Relaxed structures: P63/m Nb3Te4(10-10) on R-3c LaAlO3(10-14)

2 cells of Nb3Te4(10-10) on 2 of LaAlO3(10-14), with [0001] along [20-2-1]; the film is strained by +3.6% and −0.5% in the plane and −1.8% along its normal. The learned potential PET-MAD placed the film on the substrate, for up to three pairs of terminations. DFT then relaxed up to 6 Å on each side of the interface, with the rest of the substrate held and the rest of the film rigid, and the same atoms of each slab alone.

The interface (28 Al, 28 La, 24 Nb, 84 O and 32 Te atoms), relaxed in r2SCAN+rVV10:
196
Lattice="0 7.5583 0 -10.6992 0 0 0 0 50.4" pbc="T T F"
O -6.368 3.742 7.037
O -1.018 3.742 7.037
O -6.383 7.544 7.081
O -1.034 7.544 7.081
O -8.215 1.871 7.945
O -2.865 1.871 7.945
La -5.407 1.87 8.038
La -0.058 1.87 8.038
O -8.096 5.635 8.005
La -5.431 5.641 8.002
O -2.747 5.635 8.005
La -0.081 5.641 8.002
Al -7.858 3.738 8.127
Al -2.508 3.738 8.127
Al -7.878 7.549 8.15
Al -2.529 7.549 8.15
O -9.45 7.492 9.227
O -4.1 7.492 9.227
O -9.392 3.794 9.303
O -4.043 3.794 9.303
O -6.826 0.053 9.62
O -1.476 0.053 9.62
O -6.765 3.668 9.553
O -1.415 3.668 9.553
Al -5.355 3.751 10.744
Al -0.006 3.751 10.744
La -8.053 5.626 10.741
O -5.439 5.645 10.724
La -2.703 5.626 10.741
O -0.089 5.645 10.724
Al -10.692 7.535 10.742
Al -5.343 7.535 10.742
O -10.573 1.863 10.763
La -8.053 1.879 10.788
O -5.223 1.863 10.763
La -2.703 1.879 10.788
O -9.265 7.44 11.985
O -3.915 7.44 11.985
O -6.688 3.67 12.098
O -1.338 3.67 12.098
O -9.368 3.849 12.087
O -4.018 3.849 12.087
O -6.576 0.06 12.205
O -1.226 0.06 12.205
O -8.175 1.868 13.418
La -5.35 1.868 13.418
O -2.825 1.868 13.418
La 0 1.868 13.418
Al -8.024 3.758 13.418
Al -2.675 3.758 13.418
O -7.874 5.647 13.418
La -5.35 5.647 13.418
O -2.524 5.647 13.418
La 0 5.647 13.418
Al -8.024 7.537 13.418
Al -2.675 7.537 13.418
O -6.612 3.655 14.678
O -1.262 3.655 14.678
O -9.437 7.434 14.678
O -4.087 7.434 14.678
O -6.762 0.089 14.828
O -1.413 0.089 14.828
O -9.287 3.868 14.828
O -3.937 3.868 14.828
O -10.549 1.875 16.088
La -8.024 1.875 16.088
O -5.199 1.875 16.088
La -2.675 1.875 16.088
Al -5.35 3.765 16.088
Al 0 3.765 16.088
La -8.024 5.654 16.088
O -5.5 5.654 16.088
La -2.675 5.654 16.088
O -0.15 5.654 16.088
Al -5.35 7.544 16.088
Al 0 7.544 16.088
O -6.762 3.662 17.348
O -1.413 3.662 17.348
O -9.287 7.441 17.348
O -3.937 7.441 17.348
O -6.612 0.096 17.498
O -1.262 0.096 17.498
O -9.437 3.875 17.498
O -4.087 3.875 17.498
O -8.175 1.882 18.758
La -5.35 1.882 18.758
O -2.825 1.882 18.758
La 0 1.882 18.758
Al -8.024 3.772 18.758
Al -2.675 3.772 18.758
O -7.874 5.662 18.758
La -5.35 5.662 18.758
O -2.524 5.662 18.758
La 0 5.662 18.758
Al -8.024 7.551 18.758
Al -2.675 7.551 18.758
O -6.577 3.678 19.97
O -1.214 3.683 19.97
O -6.698 0.094 20.082
O -1.355 0.086 20.12
O -9.374 7.457 20.117
O -4.025 7.466 20.086
O -9.257 3.873 20.228
O -3.905 3.862 20.203
La -8.022 1.877 21.404
O -5.239 1.889 21.427
La -2.716 1.871 21.374
Al -5.371 3.783 21.439
O -5.459 5.663 21.404
La -2.703 5.683 21.42
Al -5.379 7.55 21.436
O -10.545 1.887 21.462
Al -0.003 3.777 21.451
La -8.027 5.687 21.456
O -0.097 5.666 21.483
Al -0.01 7.555 21.465
O -1.503 3.682 22.533
O -6.789 0.06 22.632
O -6.876 3.721 22.556
O -1.364 0.104 22.716
O -4.071 7.491 22.835
O -4.168 3.852 22.92
O -9.451 7.5 22.986
O -9.545 3.834 23.056
Al -2.633 3.764 23.898
Al -2.62 0.016 23.958
Al -7.86 0.005 24.109
O -8.144 1.884 24.105
O -2.927 1.889 24.112
Al -7.896 3.776 24.094
O -8.032 5.674 24.101
O -2.732 5.67 24.09
La -10.624 1.877 24.177
La -5.432 1.89 24.177
La -10.643 5.686 24.271
La -5.427 5.673 24.273
O -1.266 3.739 25.077
O -6.358 3.767 25.097
O -6.349 0.015 25.152
O -1.391 0.044 25.304
Te -9.2 3.781 26.884
Nb -1.317 3.769 27.042
Te -9.208 7.555 27.128
Nb -1.252 0.016 27.221
Te -2.871 1.921 28.342
Te -2.869 5.646 28.319
Nb -10.632 2.103 28.643
Nb -10.637 5.466 28.621
Te -8.148 1.908 30.253
Te -8.151 5.62 30.252
Te -0.696 0.007 30.662
Te -4.951 0.001 30.793
Te -4.943 3.781 30.802
Te -0.75 3.796 30.825
Nb -2.957 1.886 31.301
Nb -2.957 5.684 31.299
Nb -7.591 3.76 32.236
Nb -7.591 7.539 32.236
Nb -9.901 1.912 32.414
Nb -9.901 5.691 32.414
Nb -3.886 0.012 33.368
Nb -3.886 3.792 33.368
Te -6.066 1.887 33.839
Te -6.066 5.666 33.839
Te -1.873 1.918 33.851
Te -1.873 5.697 33.851
Te -9.329 0.038 34.402
Te -9.329 3.817 34.402
Nb -6.736 0.008 35.947
Nb -6.736 3.787 35.947
Te -3.987 3.771 36.343
Te -3.987 7.55 36.343
Te -8.158 1.901 37.449
Te -8.158 5.68 37.449
Nb -5.409 1.888 37.849
Nb -5.409 5.667 37.849
Te -2.904 1.887 39.496
Te -2.904 5.666 39.496
Te -10.393 0.001 39.759
Te -10.393 3.78 39.759
Te -6.182 0.001 39.945
Te -6.182 3.78 39.945
Nb -8.366 1.891 40.364
Nb -8.366 5.67 40.364
Nb -2.264 3.776 41.453
Nb -2.264 7.555 41.453
Nb -4.732 1.89 41.567
Nb -4.732 5.669 41.567
Nb -9.492 0.005 42.313
Nb -9.492 3.784 42.313
Te -7.534 1.892 43.053
Te -7.534 5.671 43.053
Te -0.803 1.887 43.183
Te -0.803 5.666 43.183
Te -4.11 0.004 43.502
Te -4.11 3.783 43.502

The strained slab of P63/m Nb3Te4(10-10) alone (24 Nb and 32 Te atoms), relaxed in r2SCAN+rVV10:
56
Lattice="0 7.5583 0 -10.6992 0 0 0 0 30.24" pbc="T T F"
Nb -1.32 3.777 6.826
Nb -1.32 7.556 6.826
Te -9.352 3.774 6.865
Te -9.352 7.553 6.865
Te -2.902 1.887 8.079
Te -2.902 5.667 8.079
Nb -0.078 1.886 8.46
Nb -0.078 5.665 8.46
Te -8.238 1.865 10.09
Te -8.238 5.645 10.09
Te -0.8 0.001 10.628
Te -4.999 3.771 10.635
Te -0.8 3.781 10.628
Te -4.999 7.55 10.635
Nb -2.995 1.886 11.121
Nb -2.995 5.665 11.121
Nb -7.668 3.75 12.081
Nb -7.668 7.529 12.081
Nb -9.978 1.902 12.258
Nb -9.978 5.681 12.258
Nb -3.963 0.003 13.213
Nb -3.963 3.782 13.213
Te -6.143 1.877 13.684
Te -1.95 1.909 13.696
Te -6.143 5.657 13.684
Te -1.95 5.688 13.696
Te -9.406 0.028 14.247
Te -9.406 3.807 14.247
Nb -6.813 3.777 15.791
Nb -6.813 7.557 15.791
Te -4.064 3.762 16.187
Te -4.064 7.541 16.187
Te -8.235 1.892 17.293
Te -8.235 5.671 17.293
Nb -5.486 1.878 17.694
Nb -5.486 5.657 17.694
Te -2.98 1.877 19.341
Te -2.98 5.656 19.341
Te -10.47 3.77 19.604
Te -10.47 7.549 19.604
Te -6.259 3.77 19.79
Te -6.259 7.549 19.79
Nb -8.442 1.881 20.209
Nb -8.442 5.661 20.209
Nb -2.341 3.767 21.298
Nb -2.341 7.546 21.298
Nb -4.809 1.881 21.412
Nb -4.809 5.66 21.412
Nb -9.569 3.774 22.158
Nb -9.569 7.553 22.158
Te -7.611 1.882 22.897
Te -7.611 5.661 22.897
Te -0.88 1.877 23.028
Te -0.88 5.657 23.028
Te -4.187 3.773 23.347
Te -4.187 7.552 23.347

The interface (28 Al, 28 La, 24 Nb, 84 O and 32 Te atoms), relaxed in r2SCAN+rVV10:
196
Lattice="0 7.5583 0 -10.6992 0 0 0 0 50.4" pbc="T T F"
O -9.023 3.75 6.968
O -3.673 3.75 6.968
O -7.03 7.53 6.97
O -1.681 7.53 6.97
O -10.662 1.844 7.942
La -8.033 1.843 7.918
O -5.313 1.844 7.942
La -2.683 1.843 7.918
La -8.016 5.625 7.918
O -5.384 5.625 7.939
La -2.667 5.625 7.918
O -0.035 5.625 7.939
Al -10.488 3.741 8.059
Al -5.138 3.741 8.059
Al -5.562 7.52 8.06
Al -0.212 7.52 8.06
O -6.793 3.704 9.069
O -1.443 3.704 9.069
O -9.258 7.483 9.074
O -3.909 7.483 9.074
O -6.54 0.001 9.57
O -1.19 0.001 9.57
O -9.511 3.781 9.568
O -4.161 3.781 9.568
O -8.101 1.855 10.646
O -2.752 1.855 10.646
O -7.946 5.633 10.646
O -2.597 5.633 10.646
La -10.692 1.851 10.673
La -5.343 1.851 10.673
Al -8.023 3.744 10.651
Al -2.673 3.744 10.651
La -5.358 5.63 10.673
La -0.008 5.63 10.673
Al -8.027 7.523 10.652
Al -2.677 7.523 10.652
O -6.571 3.674 11.865
O -1.222 3.674 11.865
O -9.477 7.453 11.866
O -4.128 7.453 11.866
O -6.819 0.045 12.133
O -1.47 0.045 12.133
O -9.23 3.824 12.133
O -3.88 3.824 12.133
O -10.549 1.861 13.327
La -8.024 1.861 13.327
O -5.199 1.861 13.327
La -2.675 1.861 13.327
Al -5.35 3.75 13.327
Al 0 3.75 13.327
La -8.024 5.64 13.327
O -5.5 5.64 13.327
La -2.675 5.64 13.327
O -0.15 5.64 13.327
Al -5.35 7.53 13.327
Al 0 7.53 13.327
O -6.762 3.647 14.587
O -1.413 3.647 14.587
O -9.287 7.427 14.587
O -3.937 7.427 14.587
O -6.612 0.081 14.737
O -1.262 0.081 14.737
O -9.437 3.861 14.737
O -4.087 3.861 14.737
O -8.175 1.868 15.997
La -5.35 1.868 15.997
O -2.825 1.868 15.997
La 0 1.868 15.997
Al -8.024 3.758 15.997
Al -2.675 3.758 15.997
O -7.874 5.647 15.997
La -5.35 5.647 15.997
O -2.524 5.647 15.997
La 0 5.647 15.997
Al -8.024 7.537 15.997
Al -2.675 7.537 15.997
O -6.612 3.655 17.256
O -1.262 3.655 17.256
O -9.437 7.434 17.256
O -4.087 7.434 17.256
O -6.762 0.089 17.407
O -1.413 0.089 17.407
O -9.287 3.868 17.407
O -3.937 3.868 17.407
O -10.549 1.875 18.666
La -8.024 1.875 18.666
O -5.199 1.875 18.666
La -2.675 1.875 18.666
Al -5.35 3.765 18.666
Al 0 3.765 18.666
La -8.024 5.654 18.666
O -5.5 5.654 18.666
La -2.675 5.654 18.666
O -0.15 5.654 18.666
Al -5.35 7.544 18.666
Al 0 7.544 18.666
O -6.811 3.691 19.876
O -1.466 3.687 19.872
O -9.233 7.467 19.875
O -3.897 7.467 19.884
O -6.573 0.062 20.14
O -1.224 0.068 20.127
O -9.477 3.843 20.143
O -4.132 3.846 20.13
La -5.369 1.896 21.322
O -2.766 1.883 21.341
Al -2.667 3.772 21.326
La -5.378 5.663 21.324
O -2.599 5.66 21.34
Al -2.67 7.55 21.317
La -10.673 1.886 21.359
O -8.098 1.885 21.361
Al -8.028 3.773 21.364
La -10.684 5.672 21.358
O -7.946 5.663 21.365
Al -8.035 7.552 21.372
O -6.532 3.739 22.445
O -1.207 3.737 22.482
O -9.532 7.519 22.456
O -4.108 7.516 22.499
O -6.794 0.034 22.915
O -1.451 0.029 22.886
O -9.245 3.807 22.939
O -3.923 3.813 22.891
La -2.683 1.87 23.948
Al -5.53 3.776 23.947
Al -5.208 7.556 23.913
O -5.296 1.869 24.025
O -0.004 1.891 24.013
Al -0.175 3.775 24.017
O -5.364 5.693 24.031
La -2.668 5.696 23.953
O -0.068 5.666 24.009
Al -10.504 7.555 24.015
La -8.033 1.925 24.152
La -8.019 5.638 24.152
O -6.948 3.766 25.05
O -1.862 3.771 24.952
O -8.933 7.548 24.984
O -3.774 7.55 25.164
Nb -2.617 3.779 26.901
Nb -3.06 0 27.012
Te -0.388 0.004 27.081
Te -10.46 3.782 27.089
Te -4.354 2.007 28.261
Te -4.355 5.55 28.26
Nb -1.494 2.131 28.604
Nb -1.494 5.433 28.602
Te -9.697 1.881 30.233
Te -9.697 5.644 30.233
Te -2.259 0.007 30.646
Te -6.505 3.776 30.782
Te -2.271 3.788 30.816
Te -6.451 7.557 30.753
Nb -4.483 1.928 31.264
Nb -4.485 5.634 31.264
Nb -9.134 3.757 32.215
Nb -9.134 7.536 32.215
Nb -0.745 1.909 32.393
Nb -0.745 5.688 32.393
Nb -5.429 0.01 33.347
Nb -5.429 3.789 33.347
Te -7.609 1.884 33.818
Te -3.416 1.915 33.83
Te -7.609 5.663 33.818
Te -3.416 5.694 33.83
Te -0.173 0.035 34.381
Te -0.173 3.814 34.381
Nb -8.279 0.005 35.925
Nb -8.279 3.784 35.925
Te -5.53 3.768 36.322
Te -5.53 7.548 36.322
Te -9.701 1.898 37.427
Te -9.701 5.678 37.427
Nb -6.952 1.885 37.828
Nb -6.952 5.664 37.828
Te -4.447 1.884 39.475
Te -4.447 5.663 39.475
Te -1.237 3.777 39.738
Te -1.237 7.556 39.738
Te -7.725 3.777 39.924
Te -7.725 7.556 39.924
Nb -9.909 1.888 40.343
Nb -9.909 5.667 40.343
Nb -3.807 3.773 41.432
Nb -3.807 7.553 41.432
Nb -6.276 1.887 41.546
Nb -6.276 5.667 41.546
Nb -0.336 0.002 42.292
Nb -0.336 3.781 42.292
Te -9.077 1.889 43.031
Te -9.077 5.668 43.031
Te -2.346 1.884 43.162
Te -2.346 5.663 43.162
Te -5.653 0.001 43.481
Te -5.653 3.78 43.481

The interface (28 Al, 28 La, 24 Nb, 84 O and 32 Te atoms), relaxed in r2SCAN+rVV10:
196
Lattice="0 7.5583 0 -10.6992 0 0 0 0 50.4" pbc="T T F"
O -7.047 3.746 6.957
O -1.698 3.746 6.957
O -9.006 7.523 6.954
O -3.656 7.523 6.954
O -10.644 1.879 7.918
La -8.034 1.887 7.921
O -5.295 1.879 7.918
La -2.684 1.887 7.921
La -8.015 5.663 7.921
O -5.403 5.656 7.919
La -2.665 5.663 7.921
O -0.053 5.656 7.919
Al -5.57 3.759 8.042
Al -0.221 3.759 8.042
Al -10.479 7.539 8.041
Al -5.129 7.539 8.041
O -6.769 0.034 9.099
O -1.42 0.034 9.099
O -9.282 3.813 9.104
O -3.932 3.813 9.104
O -6.559 3.696 9.531
O -1.21 3.696 9.531
O -9.491 7.476 9.53
O -4.142 7.476 9.53
O -8.128 1.865 10.648
O -2.779 1.865 10.648
O -7.919 5.645 10.646
O -2.57 5.645 10.646
La -10.697 1.863 10.669
La -5.348 1.863 10.669
Al -8.01 3.753 10.653
Al -2.66 3.753 10.653
La -5.352 5.641 10.671
La -0.003 5.641 10.671
Al -8.039 7.532 10.653
Al -2.69 7.532 10.653
O -6.644 0.058 11.943
O -1.294 0.058 11.943
O -9.403 3.838 11.945
O -4.054 3.838 11.945
O -6.74 3.661 12.053
O -1.391 3.661 12.053
O -9.307 7.439 12.054
O -3.958 7.439 12.054
O -10.549 1.861 13.328
La -8.024 1.861 13.328
O -5.199 1.861 13.328
La -2.675 1.861 13.328
Al -5.35 3.75 13.328
Al 0 3.75 13.328
La -8.024 5.64 13.328
O -5.5 5.64 13.328
La -2.675 5.64 13.328
O -0.15 5.64 13.328
Al -5.35 7.53 13.328
Al 0 7.53 13.328
O -6.762 3.647 14.588
O -1.413 3.647 14.588
O -9.287 7.427 14.588
O -3.937 7.427 14.588
O -6.612 0.081 14.738
O -1.262 0.081 14.738
O -9.437 3.861 14.738
O -4.087 3.861 14.738
O -8.175 1.868 15.998
La -5.35 1.868 15.998
O -2.825 1.868 15.998
La 0 1.868 15.998
Al -8.024 3.758 15.998
Al -2.675 3.758 15.998
O -7.874 5.647 15.998
La -5.35 5.647 15.998
O -2.524 5.647 15.998
La 0 5.647 15.998
Al -8.024 7.537 15.998
Al -2.675 7.537 15.998
O -6.612 3.655 17.258
O -1.262 3.655 17.258
O -9.437 7.434 17.258
O -4.087 7.434 17.258
O -6.762 0.089 17.408
O -1.413 0.089 17.408
O -9.287 3.868 17.408
O -3.937 3.868 17.408
O -10.549 1.875 18.667
La -8.024 1.875 18.667
O -5.199 1.875 18.667
La -2.675 1.875 18.667
Al -5.35 3.765 18.667
Al 0 3.765 18.667
La -8.024 5.654 18.667
O -5.5 5.654 18.667
La -2.675 5.654 18.667
O -0.15 5.654 18.667
Al -5.35 7.544 18.667
Al 0 7.544 18.667
O -6.726 0.082 19.961
O -1.374 0.074 19.962
O -6.663 3.673 20.038
O -9.338 3.857 19.974
O -3.973 3.856 19.963
O -9.397 7.455 20.046
O -1.308 3.68 20.054
O -4.043 7.458 20.059
O -8.135 1.868 21.344
La -0.026 1.867 21.323
Al -8.037 3.763 21.318
O -7.93 5.652 21.339
La -0.026 5.658 21.326
Al -7.996 7.541 21.327
La -5.325 1.877 21.364
O -2.766 1.869 21.361
Al -2.704 3.763 21.372
La -5.327 5.648 21.365
O -2.578 5.65 21.364
Al -2.66 7.541 21.363
O -6.577 0.029 22.526
O -1.204 0.028 22.487
O -9.431 3.811 22.543
O -4.159 3.807 22.502
O -6.774 3.715 22.847
O -1.412 3.709 22.873
O -9.295 7.488 22.863
O -3.92 7.494 22.904
La -8.031 1.887 23.941
Al -10.552 3.758 23.926
La -8.01 5.614 23.949
O -10.636 1.885 24.041
O -5.341 1.864 24.03
Al -5.137 3.758 24.042
O -5.426 5.643 24.027
O -0.027 5.618 24.048
Al -5.531 7.538 24.039
Al -0.186 7.538 23.965
La -2.683 1.826 24.147
La -2.666 5.678 24.15
O -3.551 3.768 25.004
O -7.233 7.546 24.968
O -1.608 7.552 25.069
O -9.116 3.767 25.179
Nb -7.973 7.534 26.912
Nb -8.408 3.756 27.023
Te -5.733 3.748 27.08
Te -5.11 7.524 27.086
Te -9.703 1.749 28.272
Te -9.706 5.761 28.271
Nb -6.84 1.625 28.608
Nb -6.844 5.874 28.605
Te -4.344 1.833 30.238
Te -4.345 5.628 30.237
Te -7.605 3.756 30.652
Te -1.099 3.748 30.759
Te -7.617 7.535 30.82
Te -1.151 7.526 30.788
Nb -9.831 1.827 31.27
Nb -9.83 5.675 31.27
Nb -3.781 3.726 32.22
Nb -3.781 7.505 32.22
Nb -6.091 1.878 32.398
Nb -6.091 5.657 32.398
Nb -0.076 3.758 33.352
Nb -0.076 7.537 33.352
Te -8.762 1.885 33.835
Te -2.256 1.853 33.823
Te -2.256 5.633 33.823
Te -8.762 5.664 33.835
Te -5.52 0.004 34.386
Te -5.52 3.783 34.386
Nb -2.926 3.753 35.931
Nb -2.926 7.533 35.931
Te -0.177 3.738 36.327
Te -0.177 7.517 36.327
Te -4.348 1.868 37.433
Te -4.348 5.647 37.433
Nb -1.599 1.854 37.833
Nb -1.599 5.633 37.833
Te -9.793 1.853 39.48
Te -9.793 5.632 39.48
Te -6.583 3.746 39.743
Te -6.583 7.525 39.743
Te -2.373 3.746 39.929
Te -2.373 7.525 39.929
Nb -4.556 1.857 40.348
Nb -4.556 5.636 40.348
Nb -9.153 3.743 41.437
Nb -9.153 7.522 41.437
Nb -0.922 1.857 41.551
Nb -0.922 5.636 41.551
Nb -5.683 3.75 42.297
Nb -5.683 7.529 42.297
Te -3.724 1.858 43.037
Te -3.724 5.637 43.037
Te -7.692 1.853 43.167
Te -7.692 5.633 43.167
Te -0.3 3.749 43.486
Te -0.3 7.528 43.486
